Relaxed surfaces of GaCo7Ni8 (I4/mmm)

Miller indices refer to the conventional cell with roughly a = 7.0 Å, c = 7.0 Å. A slab's termination, or an adsorbate's site, needn't be the most stable one. Unless it was free, the lattice is the bulk crystal's, which may come from another functional.

A (111) slab (42 Co, 6 Ga and 48 Ni atoms, net moment 109.7 μB), relaxed in r2SCAN:
96
Lattice="9.8077 0 0 4.9038 8.6849 0 0 0 24.2456" pbc="T T F"
Ga 9.808 0.224 6.87
Co 2.502 0.219 7.118
Co 7.306 0.219 7.118
Ni 3.672 2.386 7.107
Ni 6.135 2.386 7.107
Ni 8.575 2.398 7.077
Ni 11.041 2.398 7.077
Co 7.36 4.543 7.14
Co 12.256 4.543 7.14
Co 4.904 4.572 7.092
Co 9.808 4.555 7.135
Ni 6.143 6.728 7.101
Ni 8.591 6.713 7.105
Ni 11.025 6.713 7.105
Ni 13.472 6.728 7.101
Co 4.904 0.202 7.164
Co 9.808 7.516 9.034
Ni 1.229 0.956 9.073
Ni 3.669 0.964 9.119
Ni 6.139 0.964 9.119
Ni 8.578 0.956 9.073
Co 2.378 3.129 9.075
Ga 4.904 3.135 9.11
Co 7.429 3.129 9.075
Co 9.808 3.143 9.062
Ni 3.667 5.316 9.072
Ni 6.141 5.316 9.072
Ni 8.567 5.326 9.091
Ni 11.049 5.326 9.091
Co 4.904 7.463 9.095
Co 7.357 7.48 9.074
Co 12.259 7.48 9.074
Co 9.808 1.8 11.033
Co 2.447 1.761 11.116
Co 7.36 1.761 11.116
Ni 3.664 3.92 11.113
Ni 6.143 3.92 11.113
Ni 8.57 3.928 11.125
Ni 11.045 3.928 11.125
Co 4.904 6.121 11.096
Co 7.291 6.106 11.116
Ga 9.808 6.094 11.138
Co 12.324 6.106 11.116
Ni 6.14 8.29 11.085
Ni 8.57 8.267 11.109
Ni 11.046 8.267 11.109
Ni 13.475 8.29 11.085
Co 4.904 1.716 11.186
Co 2.516 0.377 13.13
Co 4.904 0.362 13.149
Co 7.291 0.377 13.13
Ga 9.808 0.39 13.108
Ni 3.664 2.563 13.132
Ni 6.143 2.563 13.132
Ni 8.57 2.555 13.12
Ni 11.045 2.555 13.12
Co 7.36 4.722 13.13
Co 12.255 4.722 13.13
Co 4.904 4.767 13.059
Ni 6.142 6.901 13.137
Ni 13.473 6.901 13.137
Co 9.808 4.683 13.212
Ni 8.572 6.878 13.16
Ni 11.044 6.878 13.16
Ga 4.904 3.348 15.136
Ni 3.669 5.52 15.127
Ni 6.139 5.52 15.127
Ni 1.241 1.157 15.155
Ni 3.667 1.167 15.174
Ni 6.141 1.167 15.174
Ni 8.567 1.157 15.155
Co 9.808 3.34 15.184
Co 2.378 3.354 15.17
Co 7.429 3.354 15.17
Ni 8.578 5.527 15.173
Ni 11.037 5.527 15.173
Co 4.904 7.652 15.212
Co 7.355 7.688 15.172
Co 9.808 7.705 15.15
Co 12.261 7.688 15.172
Co 2.448 1.94 17.106
Co 7.36 1.94 17.106
Co 9.808 1.928 17.111
Ni 3.672 4.097 17.139
Ni 6.135 4.097 17.139
Co 4.904 6.281 17.082
Co 7.306 6.265 17.127
Co 12.31 6.265 17.127
Ni 8.568 8.44 17.144
Ni 11.047 8.44 17.144
Ni 6.121 8.455 17.141
Ni 13.495 8.455 17.141
Co 4.904 1.911 17.154
Ni 8.575 4.086 17.168
Ni 11.041 4.086 17.168
Ga 9.808 6.259 17.376

A (101) slab (21 Co, 3 Ga and 24 Ni atoms, net moment 55.6 μB), relaxed in r2SCAN with the first 16 atoms held:
48
Lattice="6.0739 0 0 2.1148 5.6939 0 0 0 27.746" pbc="T T F"
Ni 1.784 1.24 12.027
Co 3.824 2.659 12.01
Ni 5.864 4.077 11.994
Ga 7.918 5.506 12.01
Ni 3.749 0.517 13.253
Co 5.804 1.98 13.289
Ni 1.79 3.335 13.253
Co 3.877 4.751 13.289
Co 1.709 1.189 14.502
Ni 3.743 2.603 14.493
Co 5.804 4.035 14.502
Ni 7.864 5.468 14.512
Co 3.689 0.397 15.715
Co 1.657 3.32 15.715
Ni 5.743 1.86 15.752
Ni 3.743 4.736 15.752
Ga 3.894 2.708 6.985
Ni 1.862 1.295 7.09
Ni 5.928 4.122 7.129
Co 8.028 5.582 7.16
Ni 3.889 0.581 8.24
Ni 1.898 3.443 8.24
Co 5.964 1.987 8.258
Co 3.939 4.899 8.258
Co 1.83 1.272 9.515
Ni 3.898 2.71 9.535
Co 5.933 4.125 9.526
Ni 7.955 5.531 9.525
Co 3.768 0.577 10.728
Co 1.853 3.331 10.728
Ni 5.86 1.984 10.757
Ni 3.9 4.802 10.757
Ni 1.635 1.137 16.987
Ga 3.686 2.563 17.003
Ni 5.732 3.985 17.016
Co 7.776 5.407 16.984
Ni 3.649 0.392 18.229
Ni 1.638 3.284 18.229
Co 5.728 1.808 18.271
Co 3.689 4.74 18.271
Co 1.592 1.107 19.533
Ni 3.645 2.534 19.536
Co 5.673 3.945 19.535
Ni 7.722 5.369 19.53
Co 3.572 0.379 20.61
Co 1.599 3.216 20.61
Ni 5.638 1.803 20.652
Ni 3.653 4.657 20.652

A (110) slab (21 Co, 3 Ga and 24 Ni atoms, net moment 55.2 μB), relaxed in r2SCAN with the first 16 atoms held:
48
Lattice="6.0739 0 0 -1.8444 5.7871 0 0 0 27.4931" pbc="T T F"
Ni 2.06 0.72 11.914
Ni 0.06 2.182 11.914
Ni 4.169 3.606 11.914
Ni 2.169 5.067 11.914
Co 0 0 13.062
Co 4.094 1.447 13.127
Co 0.135 4.34 13.127
Co 2.115 2.894 13.192
Ni 2.054 0.712 14.341
Ni 0.055 2.173 14.341
Ni 4.175 3.614 14.341
Ni 2.175 5.075 14.341
Ga 0 0 15.579
Co 4.042 1.485 15.579
Co 2.115 2.894 15.579
Co 0.188 4.302 15.579
Ni 2.038 0.707 7.105
Ni 0.055 2.157 7.105
Ni 4.175 3.631 7.105
Ni 2.191 5.08 7.105
Co 2.115 2.894 8.119
Co 0 0 8.218
Co 4.086 1.453 8.217
Co 0.143 4.334 8.217
Ni 2.058 0.719 9.456
Ni 0.06 2.179 9.456
Ni 4.169 3.608 9.456
Ni 2.172 5.068 9.456
Co 0 0 10.684
Co 4.147 1.408 10.679
Ga 2.115 2.894 10.672
Co 0.082 4.379 10.679
Ni 2.054 0.714 16.821
Ni 0.057 2.173 16.821
Ni 4.173 3.614 16.821
Ni 2.176 5.073 16.821
Co 4.097 1.445 18.022
Co 2.115 2.894 17.967
Co 0.132 4.342 18.022
Co 0 0 18.085
Ni 2.059 0.733 19.287
Ni 0.073 2.184 19.287
Ni 4.157 3.603 19.287
Ni 2.171 5.054 19.287
Co 0 0 20.325
Co 4.114 1.432 20.367
Co 0.115 4.355 20.367
Ga 2.115 2.894 20.536

A (112) slab (28 Co, 4 Ga and 32 Ni atoms, net moment 74 μB), relaxed in r2SCAN with the first 24 atoms held:
64
Lattice="6.0739 0 0 0 9.8077 0 0 0 24.9059" pbc="T T F"
Ni 1.79 1.238 10.669
Ni 1.784 3.665 10.677
Ni 1.784 6.142 10.677
Ni 1.79 8.569 10.669
Co 5.804 0 11.389
Co 5.804 2.387 11.389
Ga 5.804 4.904 11.389
Co 5.804 7.421 11.389
Ni 3.743 1.238 12.109
Ni 3.749 3.665 12.101
Ni 3.749 6.142 12.101
Ni 3.743 8.569 12.109
Co 1.657 0 12.797
Co 1.709 2.452 12.835
Co 1.709 7.356 12.835
Co 1.762 4.904 12.874
Ni 5.743 1.238 13.57
Ni 5.749 3.665 13.562
Ni 5.749 6.142 13.562
Ni 5.743 8.569 13.57
Ga 3.689 0 14.282
Co 3.689 2.517 14.282
Co 3.689 4.904 14.282
Co 3.689 7.291 14.282
Co 5.744 0 7.114
Co 5.917 2.476 7.192
Co 5.981 4.904 7.195
Co 5.917 7.332 7.192
Ni 3.906 3.683 7.815
Ni 3.906 6.125 7.815
Ni 3.876 1.263 7.85
Ni 3.876 8.545 7.85
Ga 1.84 0 8.32
Co 1.84 2.539 8.435
Co 1.84 7.269 8.435
Co 1.871 4.904 8.498
Ni 5.891 1.232 9.217
Ni 5.891 8.576 9.217
Ni 5.858 3.664 9.251
Ni 5.858 6.144 9.251
Co 3.773 4.904 9.907
Co 3.859 0 9.972
Co 3.821 2.459 9.953
Co 3.821 7.349 9.953
Ni 1.644 1.237 14.979
Ni 1.641 3.679 15.014
Ni 1.641 6.129 15.014
Ni 1.644 8.571 14.979
Co 5.656 2.457 15.717
Co 5.636 4.904 15.692
Co 5.656 7.351 15.717
Co 5.711 0 15.764
Ni 3.646 1.227 16.46
Ni 3.655 3.657 16.473
Ni 3.655 6.15 16.473
Ni 3.646 8.581 16.46
Co 1.588 0 17.074
Co 1.606 2.399 17.091
Co 1.606 7.409 17.091
Ga 1.777 4.904 17.377
Ni 5.77 3.702 17.739
Ni 5.77 6.106 17.739
Ni 5.706 1.235 17.777
Ni 5.706 8.573 17.777
